Relaxed crystal structures

Lu4Ni2C5 (Pmm2), relaxed in r2SCAN:
{"group": "Pmm2", "cell": {"a": 3.52, "b": 11.339, "c": 3.627}, "sites": [["Lu", "1a", 0, 0, 0], ["Lu", "1d", 0.5, 0.5, 0.2126], ["Lu", "2g", 0, 0.2976, 0.7109], ["Ni", "2h", 0.5, 0.1157, 0.5105], ["C", "1b", 0, 0.5, 0.7199], ["C", "2h", 0.5, 0.1674, 0.0114], ["C", "2h", 0.5, 0.2723, 0.213]]}

La4C5Cl2 (C2/m), relaxed in r2SCAN:
{"group": "C2/m", "cell": {"a": 22.696, "b": 3.955, "c": 10.235, "beta": 95.33}, "sites": [["La", "4i", 0.0463, 0, 0.1477], ["La", "4i", 0.1754, 0, 0.5244], ["La", "4i", 0.2751, 0, 0.8332], ["La", "4i", 0.3822, 0, 0.1452], ["C", "4i", 0.1449, 0, 0.0462], ["C", "4i", 0.1901, 0, 0.9763], ["C", "4i", 0.2514, 0, 0.369], ["C", "4i", 0.2967, 0, 0.2962], ["C", "4i", 0.4757, 0, 0.0326], ["Cl", "4i", 0.0577, 0, 0.6662], ["Cl", "4i", 0.3956, 0, 0.6533]]}

Th4B2C5 (C2/m), relaxed in r2SCAN:
{"group": "C2/m", "cell": {"a": 12.873, "b": 3.725, "c": 9.461, "beta": 130.42}, "sites": [["Th", "4i", 0.0751, 0, 0.3445], ["Th", "4i", 0.3108, 0, 0.884], ["B", "4i", 0.3984, 0, 0.3731], ["C", "2a", 0, 0, 0], ["C", "4i", 0.2959, 0, 0.4011], ["C", "4i", 0.3834, 0, 0.2004]]}

Th4B2C4O (C2/m), relaxed in r2SCAN:
{"group": "C2/m", "cell": {"a": 12.674, "b": 3.643, "c": 9.385, "beta": 129.88}, "sites": [["Th", "4i", 0.0776, 0, 0.3555], ["Th", "4i", 0.3047, 0, 0.8802], ["B", "4i", 0.4116, 0, 0.389], ["O", "2a", 0, 0, 0], ["C", "4i", 0.288, 0, 0.3891], ["C", "4i", 0.381, 0, 0.1961]]}

Th4Ni2C5 (Pmmm), relaxed in r2SCAN:
{"group": "Pmmm", "cell": {"a": 3.773, "b": 3.792, "c": 12.208}, "sites": [["Th", "1a", 0, 0, 0], ["Th", "1d", 0.5, 0, 0.5], ["Th", "2r", 0, 0.5, 0.2846], ["Ni", "2t", 0.5, 0.5, 0.1053], ["C", "1g", 0, 0.5, 0.5], ["C", "2s", 0.5, 0, 0.1764], ["C", "2s", 0.5, 0, 0.2929]]}
